Relaxed surfaces of TaCu3Po4 (Fmm2)

Miller indices refer to the conventional cell with roughly a = 8.6 Å, b = 8.6 Å, c = 12.4 Å. A slab's termination, or an adsorbate's site, needn't be the most stable one. Unless it was free, the lattice is the bulk crystal's, which may come from another functional.

A (110) slab (12 Cu, 16 Po and 4 Ta atoms), relaxed in r2SCAN:
32
Lattice="6.026 0 0 0 12.5702 0 0 0 27.1841" pbc="T T F"
Po 4.509 1.448 7.37
Po 1.533 10.934 7.564
Cu 3.02 0 9.044
Ta 0.042 12.532 9.08
Cu 5.583 2.594 9.409
Cu 3.116 6.618 9.471
Po 4.6 4.8 10.472
Po 1.297 8.106 10.469
Po 1.622 1.647 10.684
Po 4.484 10.976 10.658
Cu 3.08 9.156 12.046
Cu 0.053 0.007 12.092
Cu 0.041 6.365 12.084
Ta 2.98 6.389 12.083
Po 4.409 1.617 13.453
Po 1.508 4.649 13.532
Po 4.624 7.902 13.731
Po 1.5 10.934 13.652
Ta 0.028 0.104 15.101
Cu 2.966 0.08 15.1
Cu 5.953 2.871 15.138
Cu 2.955 6.292 15.092
Po 4.549 4.691 16.526
Po 1.385 7.932 16.5
Po 1.71 1.821 16.715
Po 4.434 11.086 16.712
Cu 5.917 0.333 17.713
Cu 3.45 8.879 17.775
Ta 2.966 6.247 18.104
Cu 6.014 6.285 18.14
Po 1.475 4.649 19.62
Po 4.524 7.733 19.814
